Relaxed structures: R-3m Cs2O(10-14) on P-4m2 Ga2AsP(112) [zincblende (110)]

4 cells of Cs2O(10-14) on 3 of Ga2AsP(112), with [20-2-1] along [11-1]; the film is strained by −0.1% and −2.2% in the plane and +1.1% along its normal. The learned potential PET-MAD placed the film on the substrate, for up to three pairs of terminations. DFT then relaxed up to 6 Å on each side of the interface, with the rest of the substrate held and the rest of the film rigid, and the same atoms of each slab alone.

The interface (36 As, 56 Cs, 72 Ga, 28 O and 36 P atoms), relaxed in r2SCAN+rVV10:
228
Lattice="0 7.8446 0 -16.5982 0 0 0 0 56" pbc="T T F"
As -13.642 5.832 6.577
As -8.109 5.832 6.577
As -2.576 5.832 6.577
P -13.681 1.844 6.698
P -8.148 1.844 6.698
P -2.615 1.844 6.698
Ga -14.777 3.817 7.253
Ga -9.244 3.817 7.253
Ga -3.711 3.817 7.253
Ga -14.863 7.78 7.289
Ga -9.33 7.78 7.289
Ga -3.797 7.78 7.289
Ga -12.435 1.84 8.718
Ga -6.902 1.84 8.718
Ga -1.369 1.84 8.718
As -11.073 3.853 8.808
As -5.54 3.853 8.808
As -0.007 3.853 8.808
Ga -12.472 5.849 8.754
Ga -6.939 5.849 8.754
Ga -1.406 5.849 8.754
P -11.068 7.756 8.847
P -5.535 7.756 8.847
P -0.003 7.756 8.847
As -13.803 1.891 10.762
As -8.27 1.891 10.762
As -2.737 1.891 10.762
Ga -15.211 3.877 10.813
Ga -9.678 3.877 10.813
Ga -4.145 3.877 10.813
P -13.812 5.8 10.754
P -8.279 5.8 10.754
P -2.746 5.8 10.754
Ga -15.187 7.736 10.768
Ga -9.654 7.736 10.768
Ga -4.122 7.736 10.768
P -11.066 3.842 12.733
P -5.533 3.842 12.733
P 0 3.842 12.733
Ga -12.449 5.769 12.698
Ga -6.916 5.769 12.698
Ga -1.383 5.769 12.698
As -11.066 7.764 12.733
As -5.533 7.764 12.733
As 0 7.764 12.733
Ga -12.449 1.915 12.767
Ga -6.916 1.915 12.767
Ga -1.383 1.915 12.767
P -13.832 1.891 14.694
P -8.299 1.891 14.694
P -2.766 1.891 14.694
Ga -15.215 3.817 14.66
Ga -9.682 3.817 14.66
Ga -4.15 3.817 14.66
As -13.832 5.813 14.694
As -8.299 5.813 14.694
As -2.766 5.813 14.694
Ga -15.215 7.809 14.728
Ga -9.682 7.809 14.728
Ga -4.15 7.809 14.728
Ga -12.449 1.866 16.621
Ga -6.916 1.866 16.621
Ga -1.383 1.866 16.621
As -11.066 3.862 16.655
As -5.533 3.862 16.655
As 0 3.862 16.655
Ga -12.449 5.858 16.689
Ga -6.916 5.858 16.689
Ga -1.383 5.858 16.689
P -11.066 7.784 16.655
P -5.533 7.784 16.655
P 0 7.784 16.655
As -13.832 1.911 18.616
As -8.299 1.911 18.616
As -2.766 1.911 18.616
P -13.832 5.833 18.616
P -8.299 5.833 18.616
P -2.766 5.833 18.616
Ga -15.215 7.76 18.582
Ga -9.682 7.76 18.582
Ga -4.15 7.76 18.582
Ga -15.215 3.907 18.651
Ga -9.682 3.907 18.651
Ga -4.15 3.907 18.651
Ga -12.449 5.809 20.543
Ga -6.916 5.809 20.543
Ga -1.383 5.809 20.543
Ga -12.449 1.956 20.612
Ga -6.916 1.956 20.612
Ga -1.383 1.956 20.612
P -11.066 3.882 20.577
P -5.533 3.882 20.577
P 0 3.882 20.577
As -11.066 7.804 20.577
As -5.533 7.804 20.577
As 0 7.804 20.577
P -13.832 1.931 22.538
P -8.299 1.931 22.538
P -2.766 1.931 22.538
Ga -15.215 3.858 22.504
Ga -9.682 3.858 22.504
Ga -4.15 3.858 22.504
As -13.832 5.853 22.538
As -8.299 5.853 22.538
As -2.766 5.853 22.538
Ga -15.215 0.004 22.573
Ga -9.682 0.004 22.573
Ga -4.15 0.004 22.573
Ga -12.426 1.893 24.436
Ga -1.395 1.894 24.449
Ga -6.96 1.894 24.54
As -16.589 3.88 24.501
As -11.021 3.88 24.531
As -5.53 3.875 24.501
Ga -12.396 5.887 24.484
Ga -6.902 5.886 24.526
Ga -1.359 5.892 24.49
P -16.595 7.824 24.499
P -11.025 7.823 24.541
P -5.537 7.828 24.511
As -13.86 1.904 26.432
As -2.805 1.929 26.438
P -13.876 5.859 26.369
P -2.792 5.891 26.369
Ga -15.219 3.924 26.52
Ga -4.159 3.959 26.52
P -8.293 5.857 26.481
Ga -15.268 7.767 26.472
Ga -9.636 7.821 26.52
Ga -4.232 7.789 26.511
Ga -9.616 3.873 26.556
As -8.181 1.921 26.674
Ga -12.142 5.793 27.873
Ga -1.085 5.825 27.91
Ga -12.049 1.899 27.982
Ga -0.984 1.961 27.97
Ga -6.503 5.858 28.009
P -16.475 3.93 28.537
P -11.008 3.89 28.52
P -5.298 3.977 28.529
As -10.943 7.715 28.666
As -16.444 7.775 28.659
As -5.323 7.816 28.673
Ga -6.688 2.06 28.786
O -7.298 2.296 30.437
Cs -8.72 4.818 30.944
Cs -4.369 5.572 31.546
Cs -12.782 5.397 31.622
Cs -4.294 1.781 31.666
Cs -9.398 1.172 31.813
Cs -13.086 1.812 31.833
Cs -0.286 5.549 31.763
Cs -0.373 1.958 31.929
O -10.676 3.758 32.336
O -2.533 3.978 32.369
O -14.892 3.925 32.576
Cs -6.823 2.81 34.21
O -12.822 0.855 34.441
O -4.72 1.066 34.493
O -0.465 0.901 34.574
O -8.652 0.978 34.702
Cs -14.916 6.8 34.694
Cs -10.746 6.803 34.693
Cs -6.657 6.899 34.676
Cs -2.543 6.902 34.694
Cs -10.85 2.846 34.855
Cs -2.542 2.876 34.869
Cs -14.933 2.767 34.98
Cs -12.886 0.691 37.505
Cs -8.736 0.691 37.505
Cs -4.587 0.691 37.505
Cs -0.437 0.691 37.505
Cs -12.886 4.719 37.625
Cs -8.736 4.719 37.625
Cs -4.587 4.719 37.625
Cs -0.437 4.719 37.625
O -14.96 6.627 37.566
O -10.811 6.627 37.566
O -6.661 6.627 37.566
O -2.512 6.627 37.566
Cs -14.96 6.429 40.421
Cs -10.811 6.429 40.421
Cs -6.661 6.429 40.421
Cs -2.512 6.429 40.421
Cs -14.961 2.613 40.541
Cs -10.811 2.613 40.541
Cs -6.662 2.613 40.541
Cs -2.512 2.613 40.541
O -12.885 4.521 40.481
O -8.736 4.521 40.481
O -4.586 4.521 40.481
O -0.437 4.521 40.481
Cs -12.886 4.322 43.336
Cs -8.736 4.322 43.336
Cs -4.587 4.322 43.336
Cs -0.437 4.322 43.336
O -14.96 2.414 43.396
O -10.811 2.414 43.396
O -6.661 2.414 43.396
O -2.512 2.414 43.396
Cs -12.886 0.506 43.456
Cs -8.736 0.506 43.456
Cs -4.587 0.506 43.456
Cs -0.437 0.506 43.456
Cs -14.959 6.104 46.133
Cs -10.81 6.104 46.133
Cs -6.66 6.104 46.133
Cs -2.511 6.104 46.133
Cs -14.966 2.119 46.3
Cs -10.816 2.119 46.3
Cs -6.666 2.119 46.3
Cs -2.517 2.119 46.3
O -12.889 0.2 46.377
O -8.739 0.2 46.377
O -4.59 0.2 46.377
O -0.44 0.2 46.377
O -14.98 5.191 48.72
O -10.831 5.191 48.72
O -6.681 5.191 48.72
O -2.532 5.191 48.72
Cs -12.897 7.206 49.098
Cs -8.748 7.206 49.098
Cs -4.598 7.206 49.098
Cs -0.449 7.206 49.098
Cs -12.899 3.601 49.42
Cs -8.749 3.601 49.42
Cs -4.6 3.601 49.42
Cs -0.45 3.601 49.42

The strained slab of R-3m Cs2O(10-14) alone (56 Cs and 28 O atoms), relaxed in r2SCAN+rVV10:
84
Lattice="0 7.8446 0 -16.5982 0 0 0 0 32" pbc="T T F"
Cs -12.894 5.329 7.094
Cs -8.744 5.329 7.094
Cs -4.595 5.329 7.094
Cs -0.445 5.329 7.094
Cs -12.888 1.699 7.395
Cs -8.739 1.699 7.395
Cs -4.589 1.699 7.395
Cs -0.44 1.699 7.395
O -14.967 3.723 7.712
O -10.818 3.723 7.712
O -6.668 3.723 7.712
O -2.519 3.723 7.712
O -12.89 0.888 10.084
O -8.74 0.888 10.084
O -4.591 0.888 10.084
O -0.441 0.888 10.084
Cs -14.963 6.808 10.195
Cs -10.814 6.808 10.195
Cs -6.664 6.808 10.195
Cs -2.515 6.808 10.195
Cs -14.966 2.814 10.349
Cs -10.816 2.814 10.349
Cs -6.667 2.814 10.349
Cs -2.517 2.814 10.349
Cs -12.89 0.596 13.022
Cs -8.74 0.596 13.022
Cs -4.59 0.596 13.022
Cs -0.441 0.596 13.022
Cs -12.89 4.625 13.142
Cs -8.74 4.625 13.142
Cs -4.591 4.625 13.142
Cs -0.441 4.625 13.142
O -14.964 6.533 13.082
O -10.815 6.533 13.082
O -6.665 6.533 13.082
O -2.515 6.533 13.082
Cs -14.964 6.335 15.938
Cs -10.815 6.335 15.938
Cs -6.665 6.335 15.938
Cs -2.516 6.335 15.938
O -12.889 4.426 15.998
O -8.74 4.426 15.998
O -4.59 4.426 15.998
O -0.441 4.426 15.998
Cs -14.964 2.518 16.058
Cs -10.815 2.518 16.058
Cs -6.665 2.518 16.058
Cs -2.516 2.518 16.058
O -14.964 2.32 18.913
O -10.815 2.32 18.913
O -6.665 2.32 18.913
O -2.515 2.32 18.913
Cs -12.89 4.228 18.853
Cs -8.74 4.228 18.853
Cs -4.59 4.228 18.853
Cs -0.441 4.228 18.853
Cs -12.89 0.412 18.973
Cs -8.74 0.412 18.973
Cs -4.591 0.412 18.973
Cs -0.441 0.412 18.973
Cs -14.963 6.01 21.65
Cs -10.814 6.01 21.65
Cs -6.664 6.01 21.65
Cs -2.515 6.01 21.65
Cs -14.969 2.025 21.817
Cs -10.82 2.025 21.817
Cs -6.67 2.025 21.817
Cs -2.521 2.025 21.817
O -12.893 0.106 21.894
O -8.743 0.106 21.894
O -4.594 0.106 21.894
O -0.444 0.106 21.894
O -14.984 5.096 24.237
O -10.835 5.096 24.237
O -6.685 5.096 24.237
O -2.535 5.096 24.237
Cs -12.901 7.112 24.615
Cs -8.752 7.112 24.615
Cs -4.602 7.112 24.615
Cs -0.453 7.112 24.615
Cs -12.903 3.506 24.937
Cs -8.753 3.506 24.937
Cs -4.604 3.506 24.937
Cs -0.454 3.506 24.937
